Relaxed structures from a DFT study of atomic O adsorbed on chlorinated α-Al2O3(0001), with 5.1 terminal Cl and 5.1 bridging OH per nm²

They can include metastable forms and reference structures, such as a clean host or a free molecule. Learned potentials proposed many of the starting structures, and made any amorphous part.

A slab (Al56Cl14H14O85), relaxed in r2SCAN+rVV10 with the first 49 atoms held:
169
Lattice="12.5758 0 0 -6.2879 10.891 0 0 0 29" pbc="T T F"
Cl 7.958 1.451 5
Cl 3.473 2.996 5
Cl -1.035 4.543 5
Cl 7.07 6.114 5
Cl 2.557 7.667 5
Cl -1.926 9.218 5
Cl 6.163 10.778 5.001
H 1.761 1.189 6.833
H 9.84 2.751 6.829
H 5.354 4.301 6.833
H 0.86 5.86 6.831
H -3.632 7.416 6.831
H 4.453 8.972 6.831
H -0.038 10.528 6.832
Al 7.937 1.525 7.087
Al 3.446 3.079 7.087
Al -1.046 4.635 7.087
Al 7.04 6.192 7.087
Al 2.547 7.748 7.087
Al -1.944 9.303 7.087
Al 6.141 10.86 7.087
O 1.212 1.088 7.631
O 9.296 2.645 7.631
O 4.805 4.2 7.631
O 0.312 5.756 7.629
O -4.177 7.312 7.631
O 3.905 8.868 7.629
O -0.585 10.424 7.63
O 10.987 0.624 7.8
O 3.785 1.535 7.829
O 6.496 2.179 7.801
O -0.706 3.09 7.828
O 2.005 3.735 7.8
O 7.378 4.646 7.828
O -2.487 5.291 7.801
O 2.886 6.202 7.827
O 5.598 6.847 7.8
O -1.605 7.758 7.828
O 1.106 8.403 7.801
O 6.479 9.314 7.828
O -3.385 9.959 7.801
O 1.988 10.87 7.827
Al 5.338 1.126 8.641
Al 0.847 2.682 8.64
Al 8.931 4.238 8.641
Al 4.44 5.794 8.639
Al -0.051 7.349 8.64
Al -4.543 8.906 8.641
Al 3.542 10.462 8.64
Al 2.733 0.52 8.985
Al 10.819 2.078 8.987
Al 6.328 3.632 8.986
Al 1.836 5.187 8.986
Al -2.655 6.743 8.987
Al 5.431 8.299 8.986
Al 0.937 9.856 8.984
O 4.307 0.079 9.875
O 6.749 0.546 9.912
O 9.608 0.962 9.926
O -0.185 1.634 9.88
O 2.254 2.101 9.911
O 5.119 2.52 9.923
O 7.901 3.191 9.881
O 10.34 3.657 9.914
O 0.627 4.074 9.921
O 3.412 4.745 9.877
O 5.851 5.214 9.913
O 8.712 5.63 9.924
O -1.082 6.301 9.877
O 1.356 6.771 9.91
O 4.221 7.19 9.922
O 7.002 7.856 9.881
O -3.139 8.326 9.908
O -0.269 8.745 9.921
O 2.511 9.414 9.88
O 4.948 9.88 9.915
O -4.765 10.3 9.921
Al 12.563 0.004 10.735
Al 8.07 1.562 10.735
Al 3.577 3.114 10.736
Al -0.91 4.672 10.741
Al 7.178 6.226 10.741
Al 2.678 7.782 10.726
Al -1.813 9.338 10.73
Al 5.405 1.035 11.238
Al 0.913 2.587 11.244
Al 9.006 4.142 11.249
Al 4.517 5.692 11.241
Al 0.012 7.254 11.248
Al -4.473 8.803 11.247
Al 3.611 10.365 11.248
O 2.973 6.284 12.044
O -1.534 7.855 12.04
O 8.362 0.053 12.075
O 11.222 0.49 12.074
O 1.085 0.956 12.101
O 3.867 1.626 12.054
O 6.736 2.039 12.066
O 9.176 2.505 12.106
O -0.621 3.184 12.063
O 2.244 3.599 12.065
O 4.687 4.065 12.106
O 7.465 4.733 12.063
O -2.249 5.155 12.071
O 0.194 5.618 12.086
O 5.836 6.708 12.071
O 8.279 7.173 12.108
O 1.347 8.269 12.075
O 3.779 8.735 12.115
O 6.562 9.402 12.058
O -3.156 9.827 12.065
O -0.722 10.298 12.087
Al 2.658 0.515 12.998
Al 10.75 2.079 13.008
Al 6.261 3.619 13.006
Al 1.754 5.174 12.992
Al -2.71 6.735 13.024
Al 5.361 8.289 13.002
Al 0.825 9.851 12.99
Al 8.142 1.459 13.336
Al 3.654 3.015 13.335
Al -0.837 4.6 13.348
Al 7.253 6.129 13.34
Al 2.761 7.654 13.311
Al -1.763 9.242 13.323
Al -6.233 10.8 13.331
O 4.309 7.263 14.15
O -0.219 8.842 14.117
O 6.991 0.403 14.18
O 9.689 1.051 14.17
O 2.493 1.968 14.179
O 5.207 2.598 14.154
O -1.992 3.534 14.192
O 0.716 4.158 14.151
O 6.094 5.077 14.194
O 8.799 5.72 14.169
O 1.606 6.617 14.169
O -2.913 8.201 14.182
O 5.184 9.747 14.177
O -4.685 10.39 14.156
O 7.779 3.054 14.344
O -1.169 6.216 14.305
O -2.113 10.841 14.345
O -0.312 1.5 14.356
O 3.292 4.601 14.357
O 6.871 7.724 14.352
O 2.439 9.209 14.448
Al 5.546 1.051 14.895
Al 1.051 2.619 14.894
Al 9.139 4.179 14.909
Al 4.644 5.721 14.89
Al -4.35 8.847 14.9
Al 3.774 10.425 14.927
Al 0.249 7.388 14.963
H 2.731 4.504 15.146
H -1.643 6.108 15.149
H -2.659 10.738 15.144
H 11.741 1.389 15.17
H 7.248 2.943 15.152
H 6.331 7.612 15.153
O 1.73 8.784 15.672
H 2.453 8.457 16.25
Cl 5.52 1.131 16.983
Cl 1.035 2.683 16.982
Cl 9.036 4.167 16.996
Cl 4.55 5.892 16.979
Cl -0.19 7.046 17.007
Cl -4.4 8.918 16.988
Cl 3.967 10.501 17.011

A slab (Al56Cl14H14O85), relaxed in r2SCAN+rVV10 with the first 49 atoms held:
169
Lattice="12.5758 0 0 -6.2879 10.891 0 0 0 29" pbc="T T F"
Cl 7.958 1.451 5
Cl 3.473 2.996 5
Cl -1.035 4.543 5
Cl 7.07 6.114 5
Cl 2.557 7.667 5
Cl -1.926 9.218 5
Cl 6.163 10.778 5.001
H 1.761 1.189 6.833
H 9.84 2.751 6.829
H 5.354 4.301 6.833
H 0.86 5.86 6.831
H -3.632 7.416 6.831
H 4.453 8.972 6.831
H -0.038 10.528 6.832
Al 7.937 1.525 7.087
Al 3.446 3.079 7.087
Al -1.046 4.635 7.087
Al 7.04 6.192 7.087
Al 2.547 7.748 7.087
Al -1.944 9.303 7.087
Al 6.141 10.86 7.087
O 1.212 1.088 7.631
O 9.296 2.645 7.631
O 4.805 4.2 7.631
O 0.312 5.756 7.629
O -4.177 7.312 7.631
O 3.905 8.868 7.629
O -0.585 10.424 7.63
O 10.987 0.624 7.8
O 3.785 1.535 7.829
O 6.496 2.179 7.801
O -0.706 3.09 7.828
O 2.005 3.735 7.8
O 7.378 4.646 7.828
O -2.487 5.291 7.801
O 2.886 6.202 7.827
O 5.598 6.847 7.8
O -1.605 7.758 7.828
O 1.106 8.403 7.801
O 6.479 9.314 7.828
O -3.385 9.959 7.801
O 1.988 10.87 7.827
Al 5.338 1.126 8.641
Al 0.847 2.682 8.64
Al 8.931 4.238 8.641
Al 4.44 5.794 8.639
Al -0.051 7.349 8.64
Al -4.543 8.906 8.641
Al 3.542 10.462 8.64
Al 2.734 0.52 8.988
Al 10.819 2.075 8.987
Al 6.327 3.631 8.986
Al 1.837 5.187 8.983
Al -2.657 6.745 8.985
Al 5.429 8.301 8.986
Al 0.938 9.856 8.986
O 4.307 0.077 9.88
O 6.746 0.545 9.914
O 9.61 0.965 9.926
O -0.185 1.635 9.887
O 2.252 2.099 9.911
O 5.119 2.518 9.922
O 7.901 3.189 9.882
O 10.339 3.658 9.915
O 0.627 4.076 9.919
O 3.41 4.746 9.874
O 5.85 5.214 9.909
O 8.711 5.631 9.924
O -1.083 6.301 9.879
O 1.355 6.769 9.911
O 4.222 7.191 9.916
O 7.001 7.859 9.879
O -3.136 8.325 9.913
O -0.273 8.742 9.924
O 2.512 9.416 9.878
O 4.951 9.884 9.916
O -4.764 10.299 9.926
Al 12.564 0.002 10.747
Al 8.069 1.557 10.741
Al 3.579 3.112 10.735
Al -0.908 4.669 10.724
Al 7.172 6.229 10.736
Al 2.685 7.787 10.731
Al -1.812 9.338 10.736
Al 5.404 1.03 11.248
Al 8.993 4.138 11.245
Al 4.517 5.695 11.235
Al 0.017 7.255 11.244
Al -4.48 8.81 11.245
Al 3.614 10.369 11.25
Al 0.914 2.578 11.254
O 2.978 6.306 12.032
O 8.362 0.071 12.062
O 11.226 0.495 12.081
O 1.088 0.95 12.113
O 3.862 1.621 12.059
O 6.732 2.043 12.07
O 9.175 2.513 12.11
O -0.624 3.194 12.065
O 2.238 3.597 12.053
O 4.674 4.062 12.09
O 7.455 4.733 12.059
O -2.258 5.165 12.07
O 0.189 5.613 12.101
O 5.83 6.71 12.064
O 8.263 7.178 12.098
O -1.525 7.84 12.058
O 1.344 8.269 12.064
O 3.782 8.739 12.105
O 6.561 9.405 12.066
O -3.15 9.818 12.071
O -0.711 10.287 12.102
Al 1.806 5.203 12.944
Al 2.663 0.501 13.003
Al 10.753 2.074 13.015
Al 6.237 3.621 12.999
Al -2.754 6.747 12.997
Al 5.35 8.287 13.012
Al 0.861 9.849 13.003
Al 8.143 1.466 13.343
Al 3.627 3.023 13.343
Al -0.904 4.599 13.314
Al 7.221 6.122 13.337
Al 2.745 7.694 13.334
Al -1.739 9.235 13.337
Al -6.235 10.801 13.353
O 0.713 4.104 14.043
O 5.19 2.604 14.149
O -0.188 8.818 14.145
O 6.981 0.413 14.181
O 9.698 1.051 14.165
O 2.513 1.935 14.2
O -2.01 3.53 14.188
O 6.054 5.075 14.175
O 8.782 5.718 14.15
O 1.583 6.619 14.154
O 4.286 7.261 14.151
O -2.901 8.186 14.177
O 5.18 9.745 14.19
O -4.68 10.373 14.172
O 3.231 4.605 14.315
O 6.858 7.714 14.343
O -0.292 1.505 14.4
O 7.768 3.055 14.368
O -1.19 6.147 14.39
O 2.376 9.276 14.357
O -2.096 10.816 14.363
Al 5.537 1.065 14.896
Al 9.122 4.18 14.907
Al 4.587 5.699 14.892
Al 0.165 7.285 14.905
Al -4.349 8.818 14.907
Al 3.738 10.393 14.91
H 11.674 1.383 15.15
H 2.553 4.46 15.055
H 7.22 2.942 15.165
H -1.738 6.036 15.187
H 6.333 7.58 15.153
H 1.841 9.166 15.164
H -2.637 10.705 15.164
Al 1.183 2.271 15.259
O 1.026 4.05 15.49
Cl 5.536 1.167 16.981
Cl 9.145 4.282 16.991
Cl 4.619 5.789 16.978
Cl 0.22 7.459 16.983
Cl -4.362 8.726 16.989
Cl 3.677 10.453 16.994
Cl 1.175 1.398 17.157

A slab (Al56Cl14H14O85), relaxed in r2SCAN+rVV10 with the first 49 atoms held:
169
Lattice="12.5758 0 0 -6.2879 10.891 0 0 0 29" pbc="T T F"
Cl 7.958 1.451 5
Cl 3.473 2.996 5
Cl -1.035 4.543 5
Cl 7.07 6.114 5
Cl 2.557 7.667 5
Cl -1.926 9.218 5
Cl 6.163 10.778 5.001
H 1.761 1.189 6.833
H 9.84 2.751 6.829
H 5.354 4.301 6.833
H 0.86 5.86 6.831
H -3.632 7.416 6.831
H 4.453 8.972 6.831
H -0.038 10.528 6.832
Al 7.937 1.525 7.087
Al 3.446 3.079 7.087
Al -1.046 4.635 7.087
Al 7.04 6.192 7.087
Al 2.547 7.748 7.087
Al -1.944 9.303 7.087
Al 6.141 10.86 7.087
O 1.212 1.088 7.631
O 9.296 2.645 7.631
O 4.805 4.2 7.631
O 0.312 5.756 7.629
O -4.177 7.312 7.631
O 3.905 8.868 7.629
O -0.585 10.424 7.63
O 10.987 0.624 7.8
O 3.785 1.535 7.829
O 6.496 2.179 7.801
O -0.706 3.09 7.828
O 2.005 3.735 7.8
O 7.378 4.646 7.828
O -2.487 5.291 7.801
O 2.886 6.202 7.827
O 5.598 6.847 7.8
O -1.605 7.758 7.828
O 1.106 8.403 7.801
O 6.479 9.314 7.828
O -3.385 9.959 7.801
O 1.988 10.87 7.827
Al 5.338 1.126 8.641
Al 0.847 2.682 8.64
Al 8.931 4.238 8.641
Al 4.44 5.794 8.639
Al -0.051 7.349 8.64
Al -4.543 8.906 8.641
Al 3.542 10.462 8.64
Al 2.734 0.52 8.987
Al 10.819 2.076 8.985
Al 6.328 3.632 8.986
Al 1.837 5.188 8.986
Al -2.656 6.744 8.985
Al 5.429 8.3 8.986
Al 0.938 9.855 8.986
O 4.308 0.079 9.88
O 6.746 0.546 9.912
O 9.61 0.964 9.923
O -0.184 1.634 9.879
O 2.255 2.102 9.913
O 5.118 2.52 9.924
O 7.901 3.19 9.88
O 10.339 3.658 9.912
O 0.627 4.076 9.923
O 3.41 4.746 9.879
O 5.848 5.213 9.912
O 8.711 5.631 9.922
O -1.082 6.302 9.879
O 1.357 6.769 9.911
O 4.22 7.187 9.922
O 7.002 7.858 9.879
O -3.135 8.326 9.912
O -0.271 8.743 9.923
O 2.511 9.414 9.879
O 4.95 9.881 9.912
O -4.763 10.299 9.923
Al 12.562 0.003 10.737
Al 8.071 1.558 10.736
Al 3.579 3.115 10.736
Al -0.912 4.671 10.735
Al 7.173 6.227 10.736
Al 2.683 7.783 10.736
Al -1.81 9.338 10.735
Al 5.408 1.03 11.245
Al 0.915 2.585 11.244
Al 9 4.141 11.244
Al 4.51 5.698 11.244
Al 0.018 7.254 11.243
Al -4.475 8.809 11.244
Al 3.612 10.362 11.246
O 8.36 0.068 12.057
O 11.224 0.488 12.069
O 1.086 0.955 12.102
O 3.868 1.624 12.058
O 6.732 2.044 12.069
O 9.172 2.51 12.102
O -0.623 3.18 12.057
O 2.241 3.599 12.069
O 4.679 4.069 12.107
O 7.462 4.735 12.059
O -2.25 5.155 12.068
O 0.188 5.622 12.1
O 2.969 6.29 12.056
O 5.834 6.71 12.069
O 8.277 7.175 12.096
O -1.521 7.848 12.056
O 1.343 8.267 12.068
O 3.785 8.733 12.105
O 6.563 9.403 12.06
O -3.149 9.823 12.069
O -0.709 10.29 12.102
Al 2.658 0.512 12.999
Al 10.743 2.068 12.999
Al 6.253 3.626 13.003
Al 1.758 5.181 12.995
Al -2.73 6.736 12.997
Al 5.359 8.288 13.018
Al 0.863 9.848 13
Al 8.14 1.463 13.335
Al 3.647 3.018 13.337
Al -0.844 4.575 13.334
Al 7.244 6.135 13.334
Al 2.749 7.688 13.333
Al -1.741 9.243 13.334
Al -6.234 10.798 13.335
O 6.982 0.413 14.181
O 9.691 1.051 14.154
O 2.49 1.966 14.181
O 5.2 2.607 14.155
O -2 3.524 14.181
O 0.708 4.162 14.152
O 6.088 5.082 14.187
O 8.796 5.718 14.153
O 1.592 6.634 14.178
O 4.294 7.273 14.155
O -2.898 8.192 14.18
O -0.189 8.83 14.153
O 5.185 9.751 14.185
O -4.681 10.387 14.155
O 6.878 7.721 14.34
O -0.312 1.5 14.356
O 7.774 3.055 14.356
O 3.277 4.605 14.366
O -1.208 6.167 14.354
O 2.382 9.279 14.356
O -2.107 10.834 14.355
Al 5.54 1.063 14.897
Al 1.048 2.618 14.895
Al 9.133 4.175 14.896
Al 4.633 5.726 14.878
Al 0.15 7.286 14.895
Al -4.349 8.837 14.883
Al 3.742 10.398 14.899
H 11.718 1.391 15.154
H 7.232 2.944 15.157
H 2.716 4.507 15.155
H -1.756 6.061 15.152
H 6.393 7.539 15.187
H 1.837 9.171 15.155
H -2.654 10.725 15.153
O 4.507 5.707 16.62
Cl 5.532 1.146 16.984
Cl 1.045 2.708 16.982
Cl 9.122 4.254 16.984
Cl 0.145 7.37 16.982
Cl -4.336 8.927 16.981
Cl 3.72 10.488 16.985
Cl 5.696 6.822 17.084
